Relaxed surfaces of Cu2NiTi3O8 (P4332)

Miller indices refer to the conventional cell with roughly a = 8.4 Å. A slab's termination, or an adsorbate's site, needn't be the most stable one. Unless it was free, the lattice is the bulk crystal's, which may come from another functional.

A (100) slab with CO added as an adsorbate (1 C, 8 Cu, 4 Ni, 33 O and 12 Ti atoms, net moment 8 μB), relaxed in r2SCAN+U with the first 15 atoms held:
58
Lattice="8.4326 0 0 0 8.4326 0 0 0 23.1364" pbc="T T F"
O 1.382 7.039 6.539
O 0.887 3.415 6.705
Cu 0.136 8.327 6.819
O 3.344 0.791 6.949
Cu 2.062 2.062 6.891
Ti 0.877 5.206 7.147
O 7.52 5.191 7.062
O 5.091 7.493 7.053
Ni 7.394 3.179 7.153
Ti 3.23 7.278 7.231
O 7.228 1.065 7.289
O 5.353 2.891 7.278
O 3.052 5.357 7.323
Ti 5.194 0.959 7.37
Cu 6.394 6.394 8.05
Ti 5.279 3.293 9.126
O 1.105 5.371 9.056
O 3.012 7.26 9.076
O 5.329 1.138 9.183
O 7.22 3.014 9.212
Ti 3.074 5.187 9.23
O 5.101 5.161 9.238
Ti 7.482 1.105 9.317
Ni 0.982 7.386 9.344
O 3.295 3.286 9.353
O 0.89 1.002 9.48
O 7.347 7.535 9.456
Cu 8.386 4.248 10.224
Cu 4.08 8.431 10.326
O 5.132 3.225 11.173
O 3.167 5.1 11.166
O 7.486 0.939 11.285
Ni 5.206 5.287 11.323
Ti 1.112 0.944 11.448
O 2.998 1.225 11.43
O 1.097 3.088 11.437
Ti 3.321 3.207 11.373
O 0.854 7.522 11.403
Ti 7.344 7.457 11.394
O 7.297 5.414 11.461
O 5.318 7.353 11.455
Ti 0.939 3.206 13.241
O 2.973 3.2 13.313
Ti 7.267 5.246 13.291
O 7.109 7.198 13.334
Ti 5.085 7.45 13.307
O 1.101 1.327 13.359
Cu 6.254 2.056 13.378
Ni 3.127 1.052 13.475
O 7.477 3.354 13.452
O 5.331 5.382 13.491
Cu 1.995 6.274 13.696
O 3.288 7.485 13.701
O 5.061 0.786 13.755
O 0.676 5.07 13.832
Cu 3.861 4.533 14.472
C 3.508 4.699 16.2
O 3.222 4.843 17.295

A (100) slab with CO added as an adsorbate (1 C, 8 Cu, 4 Ni, 33 O and 12 Ti atoms, net moment 8 μB), relaxed in r2SCAN+U with the first 15 atoms held:
58
Lattice="8.4326 0 0 0 8.4326 0 0 0 23.1364" pbc="T T F"
O 1.382 7.039 6.539
O 0.887 3.415 6.705
Cu 0.136 8.327 6.819
O 3.344 0.791 6.949
Cu 2.062 2.062 6.891
Ti 0.877 5.206 7.147
O 7.52 5.191 7.062
O 5.091 7.493 7.053
Ni 7.394 3.179 7.153
Ti 3.23 7.278 7.231
O 7.228 1.065 7.289
O 5.353 2.891 7.278
O 3.052 5.357 7.323
Ti 5.194 0.959 7.37
Cu 6.394 6.394 8.05
Ti 5.289 3.29 9.125
O 1.097 5.36 9.061
O 3.024 7.258 9.08
O 5.326 1.141 9.185
O 7.223 3.021 9.213
Ti 3.062 5.189 9.225
O 5.101 5.169 9.226
Ti 7.501 1.105 9.322
Ni 0.988 7.387 9.331
O 3.286 3.287 9.36
O 0.908 1.004 9.469
O 7.349 7.533 9.454
Cu 8.354 4.276 10.274
Cu 4.127 8.388 10.361
O 5.121 3.257 11.156
O 3.163 5.113 11.16
O 7.522 0.93 11.266
Ni 5.198 5.315 11.262
Ti 1.136 0.935 11.448
O 3.028 1.23 11.423
Ti 3.318 3.2 11.357
O 0.883 7.512 11.376
Ti 7.368 7.466 11.406
O 1.07 3.073 11.456
O 7.231 5.396 11.548
O 5.344 7.339 11.564
Ti 0.877 3.169 13.26
O 7.269 7.275 13.324
O 1.152 1.306 13.356
O 2.962 3.177 13.354
Ti 7.361 5.313 13.394
Ti 5.229 7.577 13.443
Ni 3.217 1.086 13.468
O 7.462 3.368 13.605
Cu 2.134 6.291 13.622
O 0.786 5.087 13.75
O 3.412 7.545 13.716
O 5.226 0.93 13.781
Cu 4.189 4.454 13.851
O 5.558 5.636 14.053
Cu 5.965 2.489 14.562
C 5.572 3.162 16.163
O 5.272 3.585 17.179

A (100) slab with CO added as an adsorbate (1 C, 8 Cu, 4 Ni, 33 O and 12 Ti atoms, net moment 8 μB), relaxed in r2SCAN+U with the first 15 atoms held:
58
Lattice="8.4326 0 0 0 8.4326 0 0 0 23.1364" pbc="T T F"
O 1.382 7.039 6.539
O 0.887 3.415 6.705
Cu 0.136 8.327 6.819
O 3.344 0.791 6.949
Cu 2.062 2.062 6.891
Ti 0.877 5.206 7.147
O 7.52 5.191 7.062
O 5.091 7.493 7.053
Ni 7.394 3.179 7.153
Ti 3.23 7.278 7.231
O 7.228 1.065 7.289
O 5.353 2.891 7.278
O 3.052 5.357 7.323
Ti 5.194 0.959 7.37
Cu 6.394 6.394 8.05
Ti 5.279 3.293 9.128
O 1.104 5.372 9.056
O 3.011 7.258 9.077
O 5.327 1.141 9.183
O 7.22 3.017 9.211
Ti 3.074 5.187 9.231
O 5.098 5.163 9.238
Ti 7.489 1.11 9.318
Ni 0.981 7.385 9.347
O 3.293 3.286 9.356
O 0.893 1.001 9.481
O 7.344 7.536 9.456
Cu 8.385 4.25 10.228
Cu 4.073 0.001 10.32
O 5.127 3.234 11.173
O 3.165 5.102 11.167
O 7.49 0.94 11.282
Ni 5.201 5.294 11.318
O 2.999 1.225 11.435
O 1.088 3.088 11.441
Ti 3.322 3.206 11.376
O 0.852 7.52 11.405
Ti 7.34 7.464 11.392
Ti 1.114 0.941 11.456
O 7.286 5.415 11.461
O 5.315 7.364 11.461
Ti 0.933 3.209 13.242
O 2.97 3.201 13.32
Ti 7.264 5.253 13.291
O 7.115 7.2 13.334
Ti 5.086 7.451 13.314
O 1.102 1.328 13.36
Ni 3.134 1.061 13.481
Cu 6.26 2.055 13.496
O 7.474 3.357 13.485
O 5.326 5.393 13.506
Cu 1.995 6.28 13.662
O 3.286 7.493 13.676
O 5.061 0.78 13.809
O 0.68 5.075 13.805
Cu 3.856 4.531 14.48
C 3.495 4.735 16.202
O 3.199 4.931 17.284

A (100) slab (8 Cu, 4 Ni, 32 O and 12 Ti atoms, net moment 8 μB), relaxed in r2SCAN+U with the first 15 atoms held:
56
Lattice="8.4326 0 0 0 8.4326 0 0 0 23.1364" pbc="T T F"
O 1.382 7.039 6.539
O 0.887 3.415 6.705
Cu 0.136 8.327 6.819
O 3.344 0.791 6.949
Cu 2.062 2.062 6.891
Ti 0.877 5.206 7.147
O 7.52 5.191 7.062
O 5.091 7.493 7.053
Ni 7.394 3.179 7.153
Ti 3.23 7.278 7.231
O 7.228 1.065 7.289
O 5.353 2.891 7.278
O 3.052 5.357 7.323
Ti 5.194 0.959 7.37
Cu 6.394 6.394 8.05
Ti 5.288 3.291 9.122
O 1.096 5.361 9.062
O 3.02 7.258 9.08
O 5.322 1.137 9.184
O 7.224 3.025 9.213
Ti 3.063 5.192 9.226
O 5.104 5.167 9.231
Ti 7.497 1.109 9.32
Ni 0.98 7.386 9.34
O 3.288 3.286 9.35
O 0.899 1.005 9.478
O 7.339 7.542 9.456
Cu 8.342 4.29 10.284
Cu 4.126 8.389 10.367
O 5.128 3.228 11.152
O 3.167 5.102 11.156
O 7.496 0.948 11.276
Ti 3.31 3.189 11.343
Ni 5.205 5.287 11.272
O 3.012 1.217 11.43
O 1.096 3.093 11.449
O 0.858 7.519 11.38
Ti 7.333 7.471 11.407
Ti 1.12 0.933 11.457
O 7.244 5.42 11.565
O 5.318 7.313 11.575
Ti 0.93 3.203 13.255
O 2.984 3.179 13.34
O 7.247 7.309 13.324
O 1.122 1.33 13.357
Ti 7.391 5.373 13.427
Ni 3.174 1.078 13.486
O 7.502 3.436 13.536
Ti 5.162 7.493 13.464
Cu 6.255 2.164 13.577
Cu 2.107 6.273 13.657
O 3.356 7.526 13.698
Cu 4.269 4.403 13.826
O 0.785 5.084 13.848
O 5.107 0.84 13.886
O 5.586 5.624 14.11

A (100) slab with H2O added as an adsorbate (8 Cu, 2 H, 4 Ni, 33 O and 12 Ti atoms, net moment 8 μB), relaxed in r2SCAN+U with the first 15 atoms held:
59
Lattice="8.4326 0 0 0 8.4326 0 0 0 23.1364" pbc="T T F"
O 1.382 7.039 6.539
O 0.887 3.415 6.705
Cu 0.136 8.327 6.819
O 3.344 0.791 6.949
Cu 2.062 2.062 6.891
Ti 0.877 5.206 7.147
O 7.52 5.191 7.062
O 5.091 7.493 7.053
Ni 7.394 3.179 7.153
Ti 3.23 7.278 7.231
O 7.228 1.065 7.289
O 5.353 2.891 7.278
O 3.052 5.357 7.323
Ti 5.194 0.959 7.37
Cu 6.394 6.394 8.05
Ti 5.313 3.281 9.126
O 1.097 5.353 9.061
O 3.021 7.249 9.079
O 5.315 1.141 9.183
O 7.23 3.023 9.218
Ti 3.073 5.183 9.205
O 5.102 5.158 9.249
Ti 7.516 1.091 9.323
O 3.284 3.279 9.344
Ni 0.985 7.383 9.349
O 0.9 0.993 9.49
O 7.344 7.536 9.452
Cu 8.306 4.322 10.312
Cu 4.111 8.386 10.367
O 5.109 3.214 11.153
O 3.126 5.106 11.163
O 7.499 0.933 11.274
Ti 3.29 3.108 11.298
Ni 5.211 5.252 11.304
O 2.984 1.204 11.424
O 1.074 3.082 11.437
Ti 7.298 7.406 11.413
O 0.877 7.487 11.398
Ti 1.042 0.933 11.52
O 5.298 7.283 11.542
O 7.252 5.424 11.632
Cu 2.359 6.253 12.572
Ti 0.959 3.283 13.239
O 2.987 3.175 13.329
O 7.222 7.379 13.309
O 1.106 1.351 13.368
Ti 5.053 7.472 13.431
Ni 3.163 1.085 13.485
O 0.937 5.176 13.522
Ti 7.484 5.448 13.554
Cu 6.289 2.203 13.72
O 7.551 3.507 13.749
O 3.256 7.526 13.668
Cu 4.303 4.381 13.787
O 5.111 0.841 13.855
O 5.556 5.661 14.061
H 7.869 7.159 15.429
H 0.595 6.162 15.477
O 8.067 6.223 15.576

A (100) slab with H2O added as an adsorbate (8 Cu, 2 H, 4 Ni, 33 O and 12 Ti atoms, net moment 8 μB), relaxed in r2SCAN+U with the first 15 atoms held:
59
Lattice="8.4326 0 0 0 8.4326 0 0 0 23.1364" pbc="T T F"
O 1.382 7.039 6.539
O 0.887 3.415 6.705
Cu 0.136 8.327 6.819
O 3.344 0.791 6.949
Cu 2.062 2.062 6.891
Ti 0.877 5.206 7.147
O 7.52 5.191 7.062
O 5.091 7.493 7.053
Ni 7.394 3.179 7.153
Ti 3.23 7.278 7.231
O 7.228 1.065 7.289
O 5.353 2.891 7.278
O 3.052 5.357 7.323
Ti 5.194 0.959 7.37
Cu 6.394 6.394 8.05
Ti 5.323 3.287 9.125
O 1.098 5.349 9.059
O 3.019 7.252 9.077
O 5.315 1.137 9.188
O 7.229 3.022 9.224
Ti 3.072 5.176 9.193
O 5.105 5.159 9.246
O 3.285 3.28 9.342
Ni 0.983 7.387 9.327
Ti 7.471 1.075 9.364
O 0.883 0.999 9.486
O 7.358 7.519 9.469
Cu 8.272 4.36 10.342
Cu 4.09 8.381 10.386
O 3.137 5.116 11.148
O 5.108 3.221 11.157
O 7.508 0.933 11.277
Ti 3.289 3.118 11.291
Ni 5.231 5.266 11.302
O 2.97 1.227 11.421
O 1.063 3.107 11.41
Ti 7.356 7.271 11.428
O 0.911 7.49 11.395
Ti 1.011 0.95 11.468
O 5.338 7.31 11.516
O 7.242 5.421 11.664
Cu 2.469 6.435 12.384
Ti 0.918 3.26 13.205
O 2.946 3.204 13.321
O 1.072 1.405 13.354
O 7.205 7.377 13.351
Ti 5.06 7.587 13.375
Ni 3.134 1.139 13.48
Cu 6.277 2.321 13.624
O 1.032 5.272 13.618
O 7.57 3.598 13.719
O 3.26 7.592 13.668
O 5.105 0.95 13.766
Cu 4.241 4.408 13.785
Ti 7.341 5.553 13.897
O 5.444 5.727 14.05
H 1.369 5.597 14.462
O 7.83 5.791 15.654
H 7.57 6.581 16.133

A (100) slab with H2O added as an adsorbate (8 Cu, 2 H, 4 Ni, 33 O and 12 Ti atoms, net moment 8 μB), relaxed in r2SCAN+U with the first 15 atoms held:
59
Lattice="8.4326 0 0 0 8.4326 0 0 0 23.1364" pbc="T T F"
O 1.382 7.039 6.539
O 0.887 3.415 6.705
Cu 0.136 8.327 6.819
O 3.344 0.791 6.949
Cu 2.062 2.062 6.891
Ti 0.877 5.206 7.147
O 7.52 5.191 7.062
O 5.091 7.493 7.053
Ni 7.394 3.179 7.153
Ti 3.23 7.278 7.231
O 7.228 1.065 7.289
O 5.353 2.891 7.278
O 3.052 5.357 7.323
Ti 5.194 0.959 7.37
Cu 6.394 6.394 8.05
Ti 5.31 3.297 9.144
O 1.108 5.343 9.067
O 3.035 7.254 9.077
O 5.348 1.12 9.191
O 7.244 3.021 9.216
Ti 3.072 5.166 9.204
O 5.113 5.169 9.221
Ti 7.448 1.086 9.302
Ni 1.001 7.385 9.321
O 0.908 1.022 9.412
O 3.302 3.29 9.363
O 7.373 7.542 9.452
Cu 0.037 4.163 10.362
Cu 4.175 8.317 10.393
O 5.153 3.242 11.138
O 3.181 5.132 11.186
O 7.543 0.969 11.259
Ti 1.163 1.138 11.288
Ni 5.267 5.28 11.258
O 3.072 1.199 11.4
Ti 3.311 3.174 11.392
O 0.949 7.549 11.353
Ti 7.447 7.494 11.427
O 1.224 3.03 11.549
O 7.319 5.399 11.511
O 5.414 7.283 11.571
Cu 2.201 6.363 12.469
Ti 7.527 5.332 13.338
O 7.395 7.281 13.318
O 1.215 1.173 13.383
O 3.135 3.075 13.362
Ni 3.283 0.983 13.46
Ti 5.187 7.417 13.457
O 0.974 5.183 13.558
O 3.398 7.413 13.577
Cu 6.378 2.151 13.708
Ti 1.131 3.335 13.748
O 7.662 3.423 13.704
Cu 4.482 4.239 13.831
H 0.678 0.52 13.852
O 5.22 0.782 13.875
O 5.699 5.572 14.034
O 1.391 3.052 15.539
H 0.717 3.114 16.219

A (100) slab with H2O added as an adsorbate (8 Cu, 2 H, 4 Ni, 33 O and 12 Ti atoms, net moment 6 μB), relaxed in r2SCAN+U with the first 15 atoms held:
59
Lattice="8.4326 0 0 0 8.4326 0 0 0 23.1364" pbc="T T F"
O 1.382 7.039 6.539
O 0.887 3.415 6.705
Cu 0.136 8.327 6.819
O 3.344 0.791 6.949
Cu 2.062 2.062 6.891
Ti 0.877 5.206 7.147
O 7.52 5.191 7.062
O 5.091 7.493 7.053
Ni 7.394 3.179 7.153
Ti 3.23 7.278 7.231
O 7.228 1.065 7.289
O 5.353 2.891 7.278
O 3.052 5.357 7.323
Ti 5.194 0.959 7.37
Cu 6.394 6.394 8.05
Ti 5.304 3.3 9.117
O 1.097 5.349 9.063
O 3.014 7.25 9.076
O 5.324 1.139 9.18
O 7.227 3.019 9.216
Ti 3.07 5.195 9.218
Ti 7.491 1.089 9.323
O 3.3 3.311 9.326
O 5.106 5.176 9.25
Ni 0.964 7.372 9.333
O 0.868 0.972 9.437
O 7.322 7.526 9.486
Cu 8.361 4.26 10.29
Cu 4.168 8.337 10.364
O 2.972 1.239 11.119
O 5.124 3.214 11.14
O 3.137 5.106 11.195
O 7.526 0.931 11.301
Ti 3.305 3.085 11.304
Ni 5.21 5.258 11.294
O 0.893 7.474 11.386
Ti 7.334 7.483 11.446
Ti 1.162 0.931 11.459
O 1.091 3.062 11.492
O 7.257 5.388 11.567
O 5.314 7.289 11.581
Cu 2.233 6.263 12.605
O 1.248 1.259 13.343
Ti 0.99 3.195 13.308
O 7.249 7.275 13.343
O 3.049 3.017 13.352
Ti 7.464 5.355 13.401
Ti 5.048 7.438 13.457
O 0.897 5.116 13.567
O 3.245 7.565 13.64
Ni 3.161 1.044 13.653
Cu 6.226 2.164 13.739
O 7.566 3.391 13.709
Cu 4.346 4.235 13.821
O 5.029 0.816 13.942
O 5.544 5.587 14.005
H 3.891 1.194 16.125
H 2.596 0.408 16.247
O 2.961 1.291 16.364

A (100) slab with H2O added as an adsorbate (8 Cu, 2 H, 4 Ni, 33 O and 12 Ti atoms, net moment 8 μB), relaxed in r2SCAN+U with the first 15 atoms held:
59
Lattice="8.4326 0 0 0 8.4326 0 0 0 23.1364" pbc="T T F"
O 1.382 7.039 6.539
O 0.887 3.415 6.705
Cu 0.136 8.327 6.819
O 3.344 0.791 6.949
Cu 2.062 2.062 6.891
Ti 0.877 5.206 7.147
O 7.52 5.191 7.062
O 5.091 7.493 7.053
Ni 7.394 3.179 7.153
Ti 3.23 7.278 7.231
O 7.228 1.065 7.289
O 5.353 2.891 7.278
O 3.052 5.357 7.323
Ti 5.194 0.959 7.37
Cu 6.394 6.394 8.05
Ti 5.303 3.275 9.131
O 1.102 5.352 9.063
O 3.027 7.249 9.08
O 5.317 1.137 9.182
O 7.233 3.02 9.216
Ti 3.074 5.179 9.206
O 5.103 5.157 9.236
Ti 7.533 1.1 9.303
O 3.283 3.284 9.346
Ni 0.992 7.387 9.348
O 0.905 1 9.478
O 7.352 7.538 9.452
Cu 8.41 4.226 10.308
Cu 4.15 8.358 10.366
O 5.114 3.214 11.145
O 3.133 5.111 11.178
O 7.507 0.938 11.284
Ti 3.284 3.124 11.326
Ni 5.206 5.253 11.274
O 3.015 1.191 11.402
O 0.886 7.491 11.386
Ti 7.313 7.468 11.401
Ti 1.085 0.967 11.537
O 1.122 3.06 11.53
O 7.255 5.388 11.535
O 5.332 7.273 11.572
Cu 2.172 6.297 12.532
O 3.074 3.129 13.334
O 7.292 7.281 13.306
Ni 3.229 1.018 13.448
O 1.176 1.261 13.378
Ti 1.027 3.27 13.399
Ti 7.467 5.372 13.371
Ti 5.122 7.418 13.478
O 0.906 5.156 13.586
O 3.334 7.434 13.581
Cu 6.31 2.145 13.715
O 7.575 3.432 13.688
Cu 4.412 4.294 13.81
O 5.15 0.783 13.913
O 5.64 5.594 14.11
H 0.938 1.771 15.395
O 1.124 2.707 15.574
H 0.343 3.039 16.029

A (100) slab with H2O added as an adsorbate (8 Cu, 2 H, 4 Ni, 33 O and 12 Ti atoms, net moment 8 μB), relaxed in r2SCAN+U with the first 15 atoms held:
59
Lattice="8.4326 0 0 0 8.4326 0 0 0 23.1364" pbc="T T F"
O 1.382 7.039 6.539
O 0.887 3.415 6.705
Cu 0.136 8.327 6.819
O 3.344 0.791 6.949
Cu 2.062 2.062 6.891
Ti 0.877 5.206 7.147
O 7.52 5.191 7.062
O 5.091 7.493 7.053
Ni 7.394 3.179 7.153
Ti 3.23 7.278 7.231
O 7.228 1.065 7.289
O 5.353 2.891 7.278
O 3.052 5.357 7.323
Ti 5.194 0.959 7.37
Cu 6.394 6.394 8.05
Ti 5.306 3.279 9.127
O 1.1 5.358 9.059
O 3.024 7.252 9.081
O 5.315 1.138 9.183
O 7.229 3.017 9.211
Ti 3.073 5.181 9.21
O 5.099 5.16 9.235
Ti 7.525 1.091 9.308
O 3.287 3.282 9.358
Ni 0.986 7.383 9.35
O 0.909 0.999 9.488
O 7.351 7.539 9.453
Cu 8.346 4.281 10.276
Cu 4.109 8.39 10.372
O 5.123 3.226 11.152
O 3.132 5.122 11.176
O 7.501 0.94 11.274
Ti 3.307 3.125 11.33
Ni 5.199 5.272 11.275
O 1.102 3.088 11.444
O 0.883 7.493 11.396
Ti 7.294 7.475 11.421
Ti 1.096 0.942 11.509
O 3.014 1.21 11.459
O 7.235 5.407 11.548
O 5.31 7.3 11.564
Cu 2.207 6.264 12.579
O 2.993 3.191 13.339
Ti 0.971 3.271 13.255
O 7.264 7.302 13.305
O 1.088 1.348 13.351
Ti 7.444 5.384 13.399
Ti 5.083 7.443 13.468
Ni 3.137 1.075 13.597
O 0.865 5.179 13.583
O 3.294 7.46 13.63
O 7.544 3.45 13.682
Cu 6.305 2.138 13.753
Cu 4.331 4.36 13.81
O 5.147 0.779 13.988
O 5.592 5.629 14.108
O 3.019 1.082 15.691
H 2.66 0.2 15.848
H 3.979 0.989 15.795

A (100) slab (8 Cu, 4 Ni, 32 O and 12 Ti atoms, net moment 8 μB), relaxed in r2SCAN+U with the first 15 atoms held:
56
Lattice="8.4326 0 0 0 8.4326 0 0 0 23.1364" pbc="T T F"
O 1.382 7.039 6.539
O 0.887 3.415 6.705
Cu 0.136 8.327 6.819
O 3.344 0.791 6.949
Cu 2.062 2.062 6.891
Ti 0.877 5.206 7.147
O 7.52 5.191 7.062
O 5.091 7.493 7.053
Ni 7.394 3.179 7.153
Ti 3.23 7.278 7.231
O 7.228 1.065 7.289
O 5.353 2.891 7.278
O 3.052 5.357 7.323
Ti 5.194 0.959 7.37
Cu 6.394 6.394 8.05
Ti 5.306 3.281 9.126
O 1.1 5.358 9.06
O 3.024 7.252 9.08
O 5.316 1.138 9.183
O 7.228 3.017 9.212
Ti 3.074 5.184 9.209
O 5.099 5.161 9.239
Ti 7.521 1.092 9.309
Ni 0.983 7.384 9.346
O 3.286 3.285 9.354
O 0.905 0.997 9.484
O 7.348 7.538 9.455
Cu 8.352 4.276 10.279
Cu 4.13 8.374 10.368
O 5.121 3.223 11.149
O 3.131 5.118 11.178
O 7.506 0.938 11.278
Ti 3.304 3.135 11.326
Ni 5.202 5.267 11.285
O 3.009 1.208 11.418
O 0.883 7.489 11.391
Ti 7.291 7.468 11.422
Ti 1.09 0.938 11.508
O 1.095 3.08 11.458
O 7.24 5.4 11.555
O 5.317 7.291 11.57
Cu 2.167 6.274 12.572
O 3.01 3.155 13.345
Ti 0.976 3.256 13.27
O 7.27 7.298 13.311
O 1.136 1.326 13.358
Ti 7.452 5.381 13.406
Ni 3.184 1.042 13.478
Ti 5.092 7.444 13.481
O 0.879 5.16 13.574
O 3.304 7.462 13.566
Cu 6.288 2.154 13.748
O 7.557 3.439 13.701
Cu 4.352 4.322 13.812
O 5.111 0.804 13.919
O 5.595 5.612 14.087
